Relaxed surfaces of LaPt2Al (Pnma)

Miller indices refer to the conventional cell with roughly a = 7.6 Å, b = 7.0 Å, c = 5.8 Å. A slab's termination, or an adsorbate's site, needn't be the most stable one. Unless it was free, the lattice is the bulk crystal's, which may come from another functional.

A (101) slab (12 Al, 12 La and 24 Pt atoms), relaxed in r2SCAN with the first 16 atoms held:
48
Lattice="6.9831 0 0 0 9.6591 0 0 0 28.5953" pbc="T T F"
La 5.237 4.079 12.546
La 1.746 9.215 12.795
Al 1.746 2.783 12.993
Pt 3.86 7.041 13.063
Pt 6.614 7.041 13.063
Pt 3.86 1.559 13.866
Pt 6.614 1.559 13.866
Al 5.237 9.044 14.155
Al 1.746 6.438 14.441
Pt 0.369 4.264 14.729
Pt 3.123 4.264 14.729
Pt 0.369 8.441 15.532
Pt 3.123 8.441 15.532
Al 5.237 3.039 15.602
La 5.237 6.267 15.801
La 1.746 1.744 16.049
La 5.237 8.005 7.935
La 1.746 3.323 8.148
Pt 3.885 1.115 8.525
Pt 6.589 1.115 8.525
Al 1.746 6.627 8.501
Pt 3.843 5.394 9.138
Pt 6.632 5.394 9.138
Al 5.237 3.233 9.164
Al 1.746 0.494 9.588
Pt 0.338 8.094 10.039
Pt 3.154 8.094 10.039
Pt 0.372 2.725 10.809
Pt 3.12 2.725 10.809
Al 5.237 6.876 10.882
La 5.237 0.523 11.12
La 1.746 5.539 11.381
La 5.237 0.283 17.215
La 1.746 5.3 17.476
Al 1.746 8.606 17.713
Pt 3.864 3.097 17.786
Pt 6.611 3.097 17.786
Pt 3.83 7.388 18.556
Pt 6.645 7.388 18.556
Al 5.237 5.329 19.007
Al 1.746 2.59 19.431
Pt 0.351 0.429 19.457
Pt 3.141 0.429 19.457
Pt 0.394 4.708 20.071
Pt 3.098 4.708 20.071
Al 5.237 8.855 20.094
La 5.237 2.499 20.448
La 1.746 7.477 20.661

A (011) slab (12 Al, 12 La and 24 Pt atoms), relaxed in r2SCAN with the first 16 atoms held:
48
Lattice="7.4996 0 0 0 9.2639 0 0 0 28.1879" pbc="T T F"
Pt 6.178 1.938 12.409
Pt 5.072 6.57 12.409
La 3.553 3.939 12.608
La 0.197 8.571 12.608
La 3.947 0.061 13.473
La 7.303 4.693 13.473
Pt 1.322 2.062 13.673
Pt 2.428 6.694 13.673
Al 6.578 1.297 14.891
Al 4.671 5.929 14.891
Pt 5.072 3.382 15.188
Pt 6.178 8.014 15.188
Pt 2.428 4.618 15.482
Pt 1.322 9.25 15.482
Al 2.828 2.071 15.779
Al 0.922 6.703 15.779
La 0.14 4.333 8.025
La 3.61 8.965 8.025
Pt 5.22 2.371 8.062
Pt 6.029 7.003 8.062
La 7.344 0.431 8.789
La 3.905 5.063 8.789
Pt 2.307 2.538 8.972
Pt 1.442 7.17 8.972
Al 4.665 1.79 10.378
Al 6.585 6.422 10.378
Pt 6.134 3.951 10.55
Pt 5.115 8.582 10.55
Pt 2.416 0.446 10.766
Pt 1.334 5.078 10.766
Al 0.932 2.557 11.161
Al 2.818 7.189 11.161
Pt 5.135 1.259 17.001
Pt 6.114 5.89 17.001
La 0.184 3.263 17.133
La 3.566 7.895 17.133
Pt 2.451 1.306 18.112
Pt 1.299 5.938 18.112
La 3.917 3.968 18.231
La 7.332 8.6 18.231
Al 4.594 0.61 19.492
Al 6.656 5.242 19.492
Pt 6.43 2.3 19.568
Pt 4.819 6.932 19.568
Pt 1.202 3.986 20.049
Pt 2.548 8.618 20.049
Al 1.228 1.509 20.293
Al 2.521 6.14 20.293

A (112) slab (16 Al, 16 La and 32 Pt atoms), relaxed in r2SCAN with the first 28 atoms held:
64
Lattice="10.2473 0 0 -0.7299 11.8966 0 0 0 25.8572" pbc="T T F"
Al 0.15 5.551 11.152
Pt 5.475 2.092 11.357
Al 2.895 2.753 11.447
La 5.804 5.119 11.392
Pt 1.298 7.857 11.466
La 5.728 10.837 11.529
La 8.549 2.336 11.713
Pt 2.731 5.316 11.776
Al 1.134 10.42 11.795
La 8.472 8.054 11.85
Pt 8.801 11.08 11.885
Al 3.879 7.622 12.09
Pt 3.598 0.361 12.388
Pt 0.854 3.584 12.807
Pt 8.664 5.198 13.05
Pt 5.919 8.421 13.469
Al 5.639 1.16 13.767
La 1.046 0.728 14.007
Pt -0.014 9.598 13.972
Pt 6.787 3.466 14.081
La 0.969 6.446 14.144
Al 7.653 10.258 14.062
La 3.06 9.842 14.328
Pt 8.219 0.925 14.391
Al 6.623 6.029 14.41
La 3.713 3.663 14.465
Pt 4.043 6.689 14.5
Al 9.367 3.231 14.705
Pt 5.917 5.337 8.583
Pt 8.643 2.208 8.713
Al 5.104 9.855 8.667
La 0.894 3.446 8.829
Al 7.73 7.065 8.815
La 0.308 9.283 8.811
Pt 6.762 0.223 8.935
Pt 0.085 6.546 8.86
Al 6.302 2.894 9.042
La 3.131 6.603 9.056
Pt 7.646 9.626 9.213
La 3.803 0.546 9.292
Pt 3.831 3.623 9.307
Al 9.387 0.001 9.471
Pt 8.435 4.768 9.778
Pt 5.618 7.917 10.144
Pt 3.107 9.524 10.18
Pt 1.208 0.879 10.711
Pt 8.309 7.903 15.146
Pt 3.9 0.865 15.713
Pt 5.681 11.155 15.677
Pt 1.082 4.014 16.079
Al 0.13 8.78 16.386
Pt 5.687 5.159 16.551
La 5.714 8.236 16.566
Pt 1.142 11.052 16.644
La 6.387 2.179 16.801
Al 3.215 5.888 16.815
Pt 2.755 8.559 16.922
Al 1.788 1.717 17.042
Pt 9.432 2.236 16.998
La 8.623 5.335 17.028
La 8.48 11.395 17.046
Pt 0.875 6.574 17.144
Al 3.684 10.824 17.19
Pt 3.6 3.445 17.274

A (302) slab (24 Al, 24 La and 48 Pt atoms), relaxed in r2SCAN with the first 40 atoms held:
96
Lattice="6.9831 0 0 0 23.632 0 0 0 27.9982" pbc="T T F"
La 1.746 5.589 11.618
Pt 3.86 20.841 11.684
Pt 6.614 20.841 11.684
La 1.746 23.025 11.855
La 5.237 10.071 12.279
La 5.237 3.874 12.517
Pt 0.369 12.255 12.451
Pt 3.123 12.255 12.451
Al 1.746 2.516 12.695
Pt 0.369 17.786 12.761
Pt 3.123 17.786 12.761
Al 1.746 19.974 12.913
Al 5.237 22.585 13.154
Pt 3.86 1.141 13.306
Pt 6.614 1.141 13.306
Al 5.237 16.412 13.371
La 1.746 15.053 13.55
Pt 3.86 6.673 13.615
Pt 6.614 6.673 13.615
La 1.746 8.857 13.787
La 5.237 19.535 14.211
La 5.237 13.338 14.448
Pt 0.369 21.719 14.383
Pt 3.123 21.719 14.383
Al 1.746 11.98 14.627
Pt 0.369 3.618 14.692
Pt 3.123 3.618 14.692
Al 1.746 5.806 14.845
Al 5.237 8.417 15.085
Pt 3.86 10.605 15.238
Pt 6.614 10.605 15.238
Al 5.237 2.244 15.303
La 1.746 0.885 15.481
Pt 3.86 16.137 15.547
Pt 6.614 16.137 15.547
La 1.746 18.32 15.719
La 5.237 5.367 16.143
Pt 0.369 7.551 16.315
Pt 3.123 7.551 16.315
La 5.237 22.802 16.38
Pt 3.874 1.855 8.007
Pt 6.6 1.855 8.007
La 1.746 3.887 8.079
Al 1.746 0.646 8.266
La 5.237 8.635 8.719
Al 5.237 3.774 9.034
Al 1.746 7.185 8.985
Pt 0.339 22.427 9.199
Pt 3.152 22.427 9.199
Pt 3.844 5.882 9.419
Pt 6.63 5.882 9.419
Al 5.237 21.089 9.523
La 1.746 19.964 9.658
Pt 3.883 11.219 9.871
Pt 6.592 11.219 9.871
La 1.746 13.456 9.976
La 5.237 0.642 10.31
Pt 0.343 2.979 10.612
Pt 3.148 2.979 10.612
La 5.237 17.864 10.631
Pt 0.337 8.326 10.799
Pt 3.154 8.326 10.799
Al 1.746 10.419 10.843
Al 1.746 16.65 10.85
Al 5.237 13.129 10.983
Al 5.237 6.946 11.427
Pt 3.841 15.246 11.416
Pt 6.634 15.246 11.416
Pt 0.349 13.146 16.582
Pt 3.143 13.146 16.582
Al 1.746 21.446 16.571
Al 1.746 15.263 17.015
Al 5.237 11.742 17.148
Al 5.237 17.973 17.156
Pt 3.829 20.066 17.199
Pt 6.646 20.066 17.199
Pt 3.835 1.781 17.386
Pt 6.64 1.781 17.386
La 1.746 10.528 17.367
La 1.746 4.118 17.688
La 5.237 14.936 18.022
Pt 0.392 17.173 18.127
Pt 3.1 17.173 18.127
La 5.237 8.428 18.34
Al 1.746 7.303 18.475
Pt 0.353 22.51 18.579
Pt 3.139 22.51 18.579
Pt 3.831 5.965 18.799
Pt 6.644 5.965 18.799
Al 1.746 0.986 18.964
Al 5.237 21.207 19.013
La 1.746 19.757 19.28
Al 5.237 4.114 19.732
La 5.237 0.873 19.919
Pt 0.383 2.905 19.991
Pt 3.109 2.905 19.991
